Relaxed structures: Fd-3m ZrMo2(100) on Amm2 BaTiO3(010)

3 cells of ZrMo2(100) on 4 of BaTiO3(010), with [001] along [100]; the film is strained by +4.7% and −0.1% in the plane and −2.0% along its normal. The learned potential PET-MAD placed the film on the substrate, for up to three pairs of terminations. DFT then relaxed up to 6 Å on each side of the interface, with the rest of the substrate held and the rest of the film rigid, and the same atoms of each slab alone.

The strained slab of Fd-3m ZrMo2(100) alone (42 Mo and 21 Zr atoms), relaxed in r2SCAN+rVV10:
63
Lattice="-7.9432 0 0 -3.9716 -11.3665 0 0 0 25.6" pbc="T T F"
Zr -7.791 -1.749 7.049
Zr -7.83 -9.361 7.067
Zr -3.785 -5.507 7.063
Mo -10.896 -10.249 7.84
Mo -4.729 -8.385 7.829
Mo -6.87 -6.482 7.845
Mo -8.688 -4.622 7.838
Mo -2.865 -2.685 7.856
Mo -4.77 -0.825 7.869
Zr -5.818 -11.223 8.691
Zr -9.781 -7.439 8.695
Zr -5.803 -3.652 8.695
Mo -8.789 -10.285 9.54
Mo -6.809 -8.381 9.534
Mo -4.814 -6.502 9.529
Mo -2.831 -4.596 9.542
Mo -8.781 -2.713 9.53
Mo -6.809 -0.79 9.525
Zr -3.828 -9.331 10.49
Zr -7.793 -5.55 10.488
Zr -3.824 -1.756 10.488
Mo -6.805 -10.268 11.409
Mo -8.783 -8.397 11.409
Mo -2.841 -6.481 11.406
Mo -4.814 -4.611 11.408
Mo -6.814 -2.689 11.405
Mo -0.836 -0.824 11.405
Zr -9.781 -11.23 12.312
Zr -5.809 -7.441 12.312
Zr -1.838 -3.652 12.312
Mo -4.818 -10.282 13.24
Mo -10.774 -8.387 13.238
Mo -8.79 -6.493 13.24
Mo -6.802 -4.598 13.238
Mo -4.818 -2.704 13.24
Mo -2.831 -0.809 13.238
Zr -7.793 -9.334 14.172
Zr -3.821 -5.545 14.172
Zr -7.793 -1.757 14.172
Mo -10.775 -10.289 15.114
Mo -4.809 -8.383 15.118
Mo -6.803 -6.5 15.114
Mo -8.781 -4.594 15.118
Mo -2.831 -2.712 15.114
Mo -4.809 -0.805 15.118
Zr -5.806 -11.229 15.97
Zr -9.778 -7.44 15.97
Zr -5.806 -3.651 15.97
Mo -8.798 -10.277 16.956
Mo -6.79 -8.386 16.955
Mo -4.826 -6.488 16.956
Mo -2.819 -4.598 16.955
Mo -8.798 -2.7 16.956
Mo -6.79 -0.809 16.955
Zr -3.817 -9.332 17.802
Zr -7.789 -5.543 17.802
Zr -3.817 -1.755 17.802
Mo -6.632 -10.362 18.556
Mo -8.928 -8.327 18.567
Mo -2.66 -6.574 18.556
Mo -4.957 -4.538 18.567
Mo -6.632 -2.785 18.556
Mo -0.985 -0.749 18.567

The interface (28 Ba, 42 Mo, 84 O, 28 Ti and 21 Zr atoms), relaxed in r2SCAN+rVV10:
203
Lattice="-7.9432 0 0 -3.9716 -11.3665 0 0 0 46.08" pbc="T T F"
O -9.931 -9.949 6.831
O -5.96 -9.949 6.831
O -5.959 -4.266 6.831
O -1.988 -4.266 6.831
Ba -11.912 -11.36 7.891
Ba -7.94 -11.36 7.891
Ba -7.94 -5.677 7.891
Ba -3.968 -5.677 7.891
O -7.948 -8.352 7.988
O -3.977 -8.352 7.988
O -7.948 -2.668 7.988
O -3.977 -2.668 7.988
Ti -9.919 -8.739 8.074
Ti -5.948 -8.739 8.074
Ti -5.948 -3.055 8.074
Ti -1.976 -3.055 8.074
O -9.932 -6.934 9.375
O -5.961 -6.934 9.375
O -5.961 -1.251 9.375
O -1.989 -1.251 9.375
O -9.928 -9.854 9.494
O -5.957 -9.854 9.494
O -5.957 -4.17 9.494
O -1.985 -4.17 9.494
O -7.946 -11.302 10.824
O -3.975 -11.302 10.824
Ti -9.923 -5.767 10.82
Ti -5.951 -5.767 10.82
O -7.946 -5.618 10.824
O -3.975 -5.618 10.824
Ti -5.951 -0.084 10.82
Ti -1.98 -0.084 10.82
Ba -7.94 -8.512 10.874
Ba -3.969 -8.512 10.874
Ba -7.94 -2.829 10.874
Ba -3.969 -2.829 10.874
O -9.929 -7.012 12.238
O -5.957 -7.012 12.238
O -5.957 -1.329 12.238
O -1.986 -1.329 12.238
O -9.929 -9.854 12.284
O -5.957 -9.854 12.284
O -5.957 -4.17 12.284
O -1.986 -4.17 12.284
Ba -7.943 -11.359 13.678
Ba -3.972 -11.359 13.678
Ti -9.929 -8.584 13.678
Ti -5.957 -8.584 13.678
O -7.943 -8.447 13.678
O -3.972 -8.447 13.678
Ba -7.943 -5.676 13.678
Ba -3.972 -5.676 13.678
Ti -5.957 -2.9 13.678
Ti -1.986 -2.9 13.678
O -7.943 -2.764 13.678
O -3.972 -2.764 13.678
O -9.929 -9.854 15.072
O -5.957 -9.854 15.072
O -9.929 -7.012 15.118
O -5.957 -7.012 15.118
O -5.957 -4.17 15.072
O -1.986 -4.17 15.072
O -5.957 -1.329 15.118
O -1.986 -1.329 15.118
O -7.943 -11.289 16.512
O -3.972 -11.289 16.512
Ba -7.943 -8.517 16.512
Ba -3.972 -8.517 16.512
Ti -9.929 -5.742 16.512
Ti -5.957 -5.742 16.512
O -7.943 -5.606 16.512
O -3.972 -5.606 16.512
Ba -7.943 -2.834 16.512
Ba -3.972 -2.834 16.512
Ti -5.957 -0.059 16.512
Ti -1.986 -0.059 16.512
O -9.929 -7.012 17.906
O -5.957 -7.012 17.906
O -5.957 -1.329 17.906
O -1.986 -1.329 17.906
O -9.929 -9.854 17.952
O -5.957 -9.854 17.952
O -5.957 -4.17 17.952
O -1.986 -4.17 17.952
Ba -7.943 -11.359 19.346
Ba -3.972 -11.359 19.346
Ti -9.929 -8.584 19.346
Ti -5.957 -8.584 19.346
O -7.943 -8.447 19.346
O -3.972 -8.447 19.346
Ba -7.943 -5.676 19.346
Ba -3.972 -5.676 19.346
Ti -5.957 -2.9 19.346
Ti -1.986 -2.9 19.346
O -7.943 -2.764 19.346
O -3.972 -2.764 19.346
O -9.935 -9.87 20.783
O -5.953 -9.894 20.762
O -9.933 -7.044 20.846
O -5.957 -7.045 20.84
O -5.951 -4.215 20.769
O -1.995 -4.232 20.76
O -1.986 -1.359 20.826
O -5.96 -1.348 20.826
Ti -5.955 -11.342 22.135
Ba -7.946 -8.479 22.135
Ti -2.01 -5.641 22.109
Ba -7.91 -2.803 22.126
O -7.957 -11.274 22.198
O -3.968 -11.299 22.226
Ba -3.989 -8.483 22.182
Ti -5.927 -5.685 22.164
O -7.952 -5.613 22.223
O -3.974 -5.641 22.222
Ba -3.986 -2.797 22.153
Ti -5.947 -0.038 22.168
O -2.019 -4.172 23.545
O -6.004 -9.883 23.602
O -5.865 -4.149 23.635
O -5.992 -7.039 23.701
O -5.887 -1.315 23.656
O -2.012 -1.324 23.651
O -9.977 -9.861 23.759
O -9.992 -7.012 23.784
Ti -1.919 -2.843 24.827
Ti -9.918 -8.45 24.925
Ba -7.902 -5.584 24.877
O -7.911 -2.693 24.928
Ba -7.889 -11.285 24.964
Ti -6.056 -8.538 24.953
Ti -5.969 -2.85 25.013
Ba -0.015 -0.002 24.969
O -8.026 -8.421 25.134
O -4.117 -8.443 25.142
Ba -3.997 -5.58 25.226
O -3.889 -2.695 25.283
O -1.916 -4.154 26.226
O -6.056 -4.192 26.344
O -5.849 -10.045 26.446
O -10.354 -8.325 26.862
Mo -4.58 -8.573 27.256
Mo -3.075 -2.683 27.543
Mo -4.901 -1.014 27.734
Mo -10.478 -10.233 27.823
Mo -6.651 -6.694 27.788
Mo -8.953 -4.677 27.886
Zr -5.853 -11.144 28.27
Zr -5.884 -3.778 28.345
Zr -9.602 -7.417 28.554
Mo -4.711 -6.586 29.345
Mo -6.694 -8.435 29.409
Mo -2.864 -4.634 29.442
Mo -8.84 -2.718 29.385
Mo -6.812 -0.943 29.403
Mo -8.695 -10.312 29.486
Zr -3.744 -9.392 30.278
Zr -3.814 -1.809 30.296
Zr -7.703 -5.617 30.402
Mo -6.716 -10.357 31.226
Mo -6.785 -2.755 31.246
Mo -0.811 -0.859 31.21
Mo -8.739 -8.455 31.307
Mo -2.809 -6.538 31.273
Mo -4.802 -4.651 31.265
Zr -9.745 -11.302 32.2
Zr -5.734 -7.516 32.192
Zr -1.8 -3.689 32.192
Mo -4.776 -10.345 33.09
Mo -10.731 -8.45 33.088
Mo -8.747 -6.556 33.09
Mo -6.76 -4.661 33.088
Mo -4.776 -2.767 33.09
Mo -2.788 -0.872 33.088
Zr -7.752 -9.397 34.018
Zr -3.781 -5.609 34.018
Zr -7.752 -1.82 34.018
Mo -10.738 -10.349 34.948
Mo -4.763 -8.451 34.95
Mo -6.766 -6.56 34.948
Mo -8.734 -4.662 34.95
Mo -2.794 -2.771 34.948
Mo -4.763 -0.873 34.95
Zr -5.765 -11.288 35.85
Zr -9.737 -7.499 35.85
Zr -5.765 -3.71 35.85
Mo -8.746 -10.33 36.774
Mo -6.745 -8.457 36.786
Mo -4.774 -6.542 36.774
Mo -2.773 -4.669 36.786
Mo -8.746 -2.753 36.774
Mo -6.745 -0.88 36.786
Zr -3.77 -9.39 37.674
Zr -7.741 -5.601 37.674
Zr -3.77 -1.813 37.674
Mo -6.61 -10.365 38.509
Mo -8.843 -8.418 38.502
Mo -2.639 -6.577 38.509
Mo -4.872 -4.63 38.502
Mo -6.61 -2.788 38.509
Mo -0.9 -0.841 38.502
Zr -9.699 -11.264 39.267
Zr -5.727 -7.475 39.267
Zr -1.756 -3.686 39.267

The strained slab of Fd-3m ZrMo2(100) alone (42 Mo and 21 Zr atoms), relaxed in r2SCAN+rVV10:
63
Lattice="-7.9432 0 0 -3.9716 -11.3665 0 0 0 25.6" pbc="T T F"
Mo -7.132 -6.457 6.994
Mo -4.694 -1.031 6.995
Mo -8.651 -4.84 7.086
Mo -3.173 -2.646 7.085
Mo -10.813 -10.412 7.183
Mo -4.987 -8.438 7.185
Zr -5.911 -11.323 7.847
Zr -9.888 -7.528 7.848
Zr -5.913 -3.743 7.851
Mo -8.896 -10.385 8.743
Mo -6.904 -8.467 8.743
Mo -2.92 -4.69 8.744
Mo -8.905 -2.795 8.743
Mo -4.899 -6.545 8.769
Mo -6.928 -0.941 8.767
Zr -3.927 -9.427 9.658
Zr -7.888 -5.638 9.736
Zr -3.938 -1.848 9.736
Mo -6.91 -10.366 10.596
Mo -8.886 -8.487 10.596
Mo -2.907 -6.584 10.6
Mo -4.921 -4.681 10.6
Mo -6.904 -2.804 10.6
Mo -0.975 -0.901 10.599
Zr -9.893 -11.322 11.548
Zr -5.903 -7.53 11.549
Zr -1.94 -3.743 11.546
Mo -4.921 -10.374 12.447
Mo -10.876 -8.479 12.445
Mo -8.892 -6.585 12.447
Mo -6.905 -4.69 12.445
Mo -4.921 -2.796 12.447
Mo -2.933 -0.901 12.445
Zr -7.897 -9.426 13.375
Zr -3.925 -5.638 13.375
Zr -7.897 -1.849 13.375
Mo -10.882 -10.378 14.305
Mo -4.907 -8.48 14.307
Mo -6.911 -6.589 14.305
Mo -8.879 -4.691 14.307
Mo -2.939 -2.8 14.305
Mo -4.907 -0.902 14.307
Zr -5.91 -11.317 15.207
Zr -9.882 -7.528 15.207
Zr -5.91 -3.739 15.207
Mo -8.891 -10.359 16.131
Mo -6.889 -8.486 16.143
Mo -4.919 -6.571 16.131
Mo -2.918 -4.698 16.143
Mo -8.891 -2.782 16.131
Mo -6.889 -0.909 16.143
Zr -3.915 -9.419 17.031
Zr -7.886 -5.63 17.031
Zr -3.914 -1.842 17.031
Mo -6.755 -10.394 17.866
Mo -8.988 -8.447 17.859
Mo -2.784 -6.606 17.866
Mo -5.017 -4.659 17.859
Mo -6.755 -2.817 17.866
Mo -1.045 -0.87 17.859
Zr -9.844 -11.293 18.624
Zr -5.872 -7.504 18.624
Zr -1.901 -3.715 18.624
